Relaxed structures: P63/mmc Ru(0001) on Pnma LaCrO3(110)

8 cells of Ru(0001) on 1 of LaCrO3(110), with [11-20] along [001]; the film is strained by +2.1% and +1.4% in the plane and −0.7% along its normal. The learned potential PET-MAD placed the film on the substrate, for up to three pairs of terminations. DFT then relaxed up to 6 Å on each side of the interface, with the rest of the substrate held and the rest of the film rigid, and the same atoms of each slab alone.

The interface (Cr18La18O54Ru48), relaxed in r2SCAN+rVV10:
138
Lattice="5.5128 0 0 0 9.4778 0 0 0 46.08" pbc="T T F"
O 2.346 6.499 6.865
O 4.502 4.2 6.995
La 0.073 6.353 6.967
O 4.628 8.427 7.08
Cr 2.999 7.854 7.931
Cr 0 3.235 8.117
O 1.38 2.129 8.554
La 5.483 0.049 8.994
La 2.912 4.649 9.001
O 0.56 4.786 9.068
O 4.021 6.713 9.097
O 1.202 7.484 9.082
O 3.043 9.383 9.106
O 4.233 2.501 9.296
Cr 2.699 1.579 10.059
Cr 0.064 6.324 10.203
O 1.257 0.683 11.03
O 2.37 3.199 11.159
O 4.318 5.186 11.243
La 2.723 7.976 11.181
O 5.147 7.885 11.325
La 5.482 3.071 11.414
O 1.537 5.876 11.382
O 4.008 0.943 11.511
Cr 2.756 4.732 12.392
Cr 0 9.471 12.392
O 1.509 8.522 13.235
La 0.026 6.376 13.418
O 0.384 1.598 13.474
O 4.004 3.632 13.45
O 3.14 6.287 13.544
La 2.783 1.509 13.6
O 1.247 4.254 13.568
O 4.266 8.841 13.782
Cr 0 3.153 14.626
Cr 2.756 7.892 14.626
O 1.247 6.944 15.469
O 2.372 0.02 15.707
O 4.266 2.053 15.684
La 2.73 4.798 15.652
O 1.509 2.675 15.801
O 5.129 4.709 15.777
La 5.486 9.408 15.833
O 4.004 7.262 16.016
Cr 2.756 1.575 16.859
Cr 0 6.314 16.859
O 1.509 5.365 17.702
O 4.004 0.475 17.917
La 0.026 3.219 17.885
O 0.384 7.919 17.941
O 1.247 1.097 18.035
O 3.14 3.13 18.011
La 2.783 7.83 18.067
O 4.266 5.684 18.25
Cr 2.756 4.735 19.093
Cr 0 9.474 19.093
O 1.247 3.787 19.936
La 2.73 1.641 20.119
O 5.129 1.552 20.244
O 2.372 6.34 20.174
O 4.266 8.374 20.151
La 5.486 6.252 20.3
O 1.509 8.996 20.268
O 4.004 4.105 20.483
Cr 5.511 3.151 21.322
Cr 2.743 7.898 21.337
O 1.492 2.206 22.208
La 0.003 0.079 22.392
O 0.366 4.769 22.378
O 3.98 6.792 22.409
La 2.789 4.662 22.528
O 1.193 7.437 22.456
O 3.099 9.444 22.513
O 4.266 2.503 22.689
Cr 0.004 6.31 23.495
Cr 2.782 1.593 23.625
O 1.227 0.698 24.497
O 2.436 3.244 24.556
O 1.619 5.865 24.573
La 0.04 2.968 24.742
O 4.369 5.127 24.677
O 5.125 7.915 24.687
La 2.707 8.117 24.665
O 4.074 0.948 24.932
Cr 2.699 4.74 25.75
Cr 5.483 0.056 25.937
La 0.051 6.353 26.457
O 1.1 4.189 26.67
O 3.056 6.362 26.724
O 1.368 8.471 26.676
Ru 0.009 1.534 28.678
Ru 2.853 1.568 28.732
Ru 1.412 3.938 28.668
Ru 4.166 3.883 28.726
Ru 2.873 6.284 28.725
Ru 1.419 8.695 28.665
Ru 4.203 8.733 28.724
Ru 0.044 6.297 28.948
Ru 1.424 0.785 30.737
Ru 4.2 0.772 30.744
Ru 0.059 3.149 30.741
Ru 2.816 3.153 30.742
Ru 2.803 7.88 30.736
Ru 1.497 5.474 30.798
Ru 4.142 5.473 30.821
Ru 0.055 7.964 30.79
Ru 0.06 1.565 32.863
Ru 2.81 1.558 32.857
Ru 1.437 3.902 32.879
Ru 4.2 3.905 32.887
Ru 0.065 6.295 32.858
Ru 2.809 6.319 32.896
Ru 1.46 8.675 32.873
Ru 4.168 8.66 32.878
Ru 1.438 0.776 34.997
Ru 4.194 0.776 34.997
Ru 0.059 3.145 34.997
Ru 2.816 3.145 34.997
Ru 1.438 5.515 34.997
Ru 4.194 5.515 34.997
Ru 0.059 7.884 34.997
Ru 2.816 7.884 34.997
Ru 0.059 1.561 37.131
Ru 2.815 1.561 37.131
Ru 1.437 3.93 37.131
Ru 4.194 3.93 37.131
Ru 0.059 6.3 37.131
Ru 2.815 6.3 37.131
Ru 1.437 8.669 37.131
Ru 4.194 8.669 37.131
Ru 1.438 0.777 39.164
Ru 4.194 0.777 39.164
Ru 0.06 3.146 39.164
Ru 2.816 3.146 39.164
Ru 1.438 5.516 39.164
Ru 4.194 5.516 39.164
Ru 0.06 7.885 39.164
Ru 2.816 7.885 39.164

The strained slab of P63/mmc Ru(0001) alone (Ru48), relaxed in r2SCAN+rVV10:
48
Lattice="5.5128 0 0 0 9.4778 0 0 0 24" pbc="T T F"
Ru 0.052 1.554 6.806
Ru 2.808 1.554 6.806
Ru 1.43 3.924 6.806
Ru 4.186 3.924 6.806
Ru 0.052 6.293 6.806
Ru 2.808 6.293 6.806
Ru 1.43 8.663 6.806
Ru 4.186 8.663 6.806
Ru 1.43 0.769 8.821
Ru 4.186 0.769 8.821
Ru 0.052 3.138 8.821
Ru 2.808 3.138 8.821
Ru 1.43 5.508 8.821
Ru 4.186 5.508 8.821
Ru 0.052 7.877 8.821
Ru 2.808 7.877 8.821
Ru 0.052 1.548 10.931
Ru 2.808 1.548 10.931
Ru 1.43 3.917 10.931
Ru 4.186 3.917 10.931
Ru 0.052 6.287 10.931
Ru 2.808 6.287 10.931
Ru 1.43 8.656 10.931
Ru 4.186 8.656 10.931
Ru 1.43 0.765 13.048
Ru 4.186 0.765 13.048
Ru 0.052 3.135 13.048
Ru 2.808 3.135 13.048
Ru 1.43 5.504 13.048
Ru 4.186 5.504 13.048
Ru 0.052 7.874 13.048
Ru 2.808 7.874 13.048
Ru 0.051 1.55 15.181
Ru 2.808 1.55 15.181
Ru 1.429 3.92 15.181
Ru 4.186 3.92 15.181
Ru 0.051 6.289 15.181
Ru 2.808 6.289 15.181
Ru 1.429 8.658 15.181
Ru 4.186 8.658 15.181
Ru 1.43 0.766 17.215
Ru 4.187 0.766 17.215
Ru 0.052 3.135 17.215
Ru 2.808 3.135 17.215
Ru 1.43 5.505 17.215
Ru 4.187 5.505 17.215
Ru 0.052 7.874 17.215
Ru 2.808 7.874 17.215

The interface (Cr18La18O54Ru48), relaxed in r2SCAN+rVV10:
138
Lattice="5.5128 0 0 0 9.4778 0 0 0 46.08" pbc="T T F"
O 2.598 8.727 6.691
La 2.88 1.474 7.054
O 5.268 1.437 7.256
O 3.709 3.73 7.384
Cr 5.311 3.101 8.208
Cr 2.767 7.885 8.229
O 1.602 2.25 8.939
O 3.936 6.808 9.14
La 0.061 0.093 9.22
O 0.391 4.641 9.199
O 3.152 0.026 9.252
La 2.796 4.59 9.311
O 1.265 7.441 9.259
O 4.331 2.435 9.703
Cr 5.512 6.284 10.197
Cr 2.762 1.578 10.425
O 1.249 0.642 11.216
O 4.243 5.257 11.393
La 2.752 7.889 11.424
O 2.39 3.161 11.498
O 1.472 5.801 11.52
O 5.159 7.859 11.467
La 5.507 3.15 11.616
O 3.976 0.875 11.793
Cr 2.756 4.732 12.599
Cr 0 9.471 12.599
O 1.509 8.522 13.442
La 0.026 6.376 13.625
O 0.384 1.598 13.681
O 4.004 3.632 13.657
La 2.783 1.509 13.807
O 1.247 4.254 13.775
O 3.14 6.287 13.751
O 4.266 8.841 13.99
Cr 0 3.153 14.833
Cr 2.756 7.892 14.833
O 1.247 6.944 15.676
O 2.372 0.02 15.915
O 4.266 2.053 15.891
La 2.73 4.798 15.859
O 1.509 2.675 16.008
O 5.129 4.709 15.985
La 5.486 9.408 16.04
O 4.004 7.262 16.223
Cr 2.756 1.575 17.066
Cr 0 6.314 17.066
O 1.509 5.365 17.91
O 4.004 0.475 18.124
La 0.026 3.219 18.092
O 0.384 7.919 18.148
O 1.247 1.097 18.242
O 3.14 3.13 18.218
La 2.783 7.83 18.274
O 4.266 5.684 18.457
Cr 2.756 4.735 19.3
Cr 0 9.474 19.3
O 1.247 3.787 20.143
La 2.73 1.641 20.326
O 2.372 6.34 20.382
O 4.266 8.374 20.358
O 5.129 1.552 20.452
La 5.486 6.252 20.507
O 1.509 8.996 20.475
O 4.004 4.105 20.69
Cr 5.509 3.162 21.535
Cr 2.772 7.904 21.524
O 1.507 2.234 22.384
La 0.03 0.033 22.614
O 3.137 0.013 22.601
O 4.064 6.854 22.569
La 2.763 4.731 22.741
O 0.348 4.754 22.664
O 1.325 7.367 22.757
O 4.265 2.579 22.924
Cr 2.792 1.575 23.674
Cr 0.007 6.352 23.857
O 1.355 0.607 24.603
O 4.086 5.372 24.779
La 2.767 7.836 24.794
O 5.175 7.954 24.84
O 2.403 3.194 24.886
La 5.476 3.328 24.945
O 4.122 0.846 24.974
O 1.44 5.73 25.021
Cr 0.134 9.439 25.975
Cr 2.784 4.835 26.142
La 2.754 1.593 26.659
O 1.739 8.753 26.818
O 0.345 1.662 26.884
O 4.116 3.714 26.912
Ru 1.63 8.599 28.841
Ru 0.223 1.562 28.901
Ru 4.362 3.909 28.881
Ru 1.619 3.974 28.913
Ru 0.246 6.261 28.914
Ru 2.991 6.27 28.871
Ru 4.369 8.619 28.891
Ru 3.036 1.511 29.121
Ru 0.239 4.681 30.933
Ru 3.006 4.694 30.916
Ru 1.626 7.053 30.914
Ru 4.371 7.068 30.941
Ru 0.244 9.419 30.907
Ru 1.569 2.347 30.986
Ru 4.43 2.358 30.991
Ru 3.003 9.343 30.976
Ru 3.001 1.537 33.041
Ru 0.248 6.274 33.041
Ru 2.995 6.266 33.046
Ru 0.241 1.513 33.072
Ru 1.628 3.922 33.062
Ru 4.372 3.926 33.067
Ru 1.597 8.641 33.058
Ru 4.401 8.643 33.059
Ru 1.621 2.316 35.179
Ru 4.378 2.316 35.179
Ru 0.243 4.686 35.179
Ru 2.999 4.686 35.179
Ru 1.621 7.055 35.179
Ru 4.378 7.055 35.179
Ru 0.243 9.425 35.179
Ru 2.999 9.425 35.179
Ru 0.242 1.531 37.313
Ru 2.999 1.531 37.313
Ru 1.621 3.901 37.313
Ru 4.377 3.901 37.313
Ru 0.242 6.27 37.313
Ru 2.999 6.27 37.313
Ru 1.621 8.64 37.313
Ru 4.377 8.64 37.313
Ru 1.621 2.315 39.347
Ru 4.378 2.315 39.347
Ru 0.243 4.685 39.347
Ru 2.999 4.685 39.347
Ru 1.621 7.054 39.347
Ru 4.378 7.054 39.347
Ru 0.243 9.424 39.347
Ru 2.999 9.424 39.347

The interface (Cr18La18O54Ru48), relaxed in r2SCAN+rVV10:
138
Lattice="5.5128 0 0 0 9.4778 0 0 0 46.08" pbc="T T F"
O 5.158 1.884 6.839
O 1.845 8.998 6.921
La 2.89 1.682 6.97
O 1.99 3.786 7.097
Cr 0.339 3.214 7.894
Cr 2.73 7.965 8.093
O 4.008 6.803 8.721
La 0.161 0.02 8.924
O 1.363 2.031 8.996
O 0.274 4.64 9.118
La 2.768 4.699 9.144
O 3.312 9.474 9.113
O 4.04 2.635 9.191
O 1.342 7.364 9.2
Cr 5.486 6.314 10.051
Cr 2.794 1.577 10.239
O 1.355 0.509 11.06
O 4.216 5.302 11.204
La 5.474 3.14 11.298
O 2.365 3.168 11.302
O 1.461 5.786 11.345
La 2.735 7.897 11.276
O 5.128 7.869 11.262
O 4.093 1.014 11.554
Cr 2.756 4.732 12.401
Cr 0 9.471 12.401
O 1.509 8.522 13.245
La 0.026 6.376 13.427
O 0.384 1.598 13.483
O 4.004 3.632 13.46
La 2.783 1.509 13.609
O 1.247 4.254 13.577
O 3.14 6.287 13.553
O 4.266 8.841 13.792
Cr 0 3.153 14.635
Cr 2.756 7.892 14.635
O 1.247 6.944 15.478
O 2.372 0.02 15.717
O 4.266 2.053 15.693
La 2.73 4.798 15.661
O 1.509 2.675 15.81
O 5.129 4.709 15.787
La 5.486 9.408 15.842
O 4.004 7.262 16.025
Cr 2.756 1.575 16.869
Cr 0 6.314 16.869
O 1.509 5.365 17.712
O 4.004 0.475 17.927
La 0.026 3.219 17.895
O 1.247 1.097 18.044
O 3.14 3.13 18.02
O 0.384 7.919 17.95
La 2.783 7.83 18.076
O 4.266 5.684 18.259
Cr 2.756 4.735 19.102
Cr 0 9.474 19.102
O 1.247 3.787 19.945
La 2.73 1.641 20.128
O 2.372 6.34 20.184
O 4.266 8.374 20.16
O 5.129 1.552 20.254
La 5.486 6.252 20.309
O 1.509 8.996 20.277
O 4.004 4.105 20.492
Cr 5.478 3.146 21.334
Cr 2.77 7.898 21.322
O 1.385 2.131 22.271
La 0.052 0 22.433
O 4.051 6.83 22.364
O 3.147 9.468 22.419
O 0.329 4.723 22.473
La 2.746 4.726 22.527
O 1.318 7.325 22.517
O 4.117 2.646 22.626
Cr 2.792 1.55 23.482
Cr 0.007 6.33 23.624
O 5.202 7.978 24.528
O 1.57 0.41 24.627
O 4.351 1.07 24.607
O 4.074 5.377 24.586
La 2.812 7.746 24.61
O 2.367 3.166 24.679
La 5.455 3.334 24.712
O 1.431 5.722 24.811
Cr 5.439 9.436 25.74
Cr 2.745 4.799 25.949
La 2.782 1.565 26.451
O 3.834 8.868 26.647
O 0.283 1.586 26.721
O 4.083 3.671 26.691
Ru 0.087 1.507 28.72
Ru 4.142 3.913 28.671
Ru 1.412 3.957 28.717
Ru 2.733 6.235 28.669
Ru 0.064 6.268 28.724
Ru 1.378 8.582 28.718
Ru 4.138 8.635 28.654
Ru 2.766 1.519 28.939
Ru 0.016 3.102 30.731
Ru 1.411 5.473 30.735
Ru 4.147 5.488 30.73
Ru 0.026 7.854 30.732
Ru 2.784 7.851 30.731
Ru 1.353 0.696 30.813
Ru 4.22 0.696 30.788
Ru 2.778 3.185 30.784
Ru 2.788 1.518 32.85
Ru 0.021 6.26 32.848
Ru 0.019 1.541 32.887
Ru 1.379 3.884 32.87
Ru 4.184 3.898 32.865
Ru 2.783 6.266 32.854
Ru 1.41 8.606 32.878
Ru 4.161 8.603 32.87
Ru 1.404 0.738 34.988
Ru 4.161 0.738 34.988
Ru 0.026 3.108 34.988
Ru 2.783 3.108 34.988
Ru 1.404 5.477 34.988
Ru 4.161 5.477 34.988
Ru 0.026 7.847 34.988
Ru 2.783 7.847 34.988
Ru 0.026 1.523 37.122
Ru 2.782 1.523 37.122
Ru 1.404 3.893 37.122
Ru 4.16 3.893 37.122
Ru 0.026 6.262 37.122
Ru 2.782 6.262 37.122
Ru 1.404 8.632 37.122
Ru 4.16 8.632 37.122
Ru 1.405 0.739 39.156
Ru 4.161 0.739 39.156
Ru 0.026 3.109 39.156
Ru 2.783 3.109 39.156
Ru 1.405 5.478 39.156
Ru 4.161 5.478 39.156
Ru 0.026 7.848 39.156
Ru 2.783 7.848 39.156
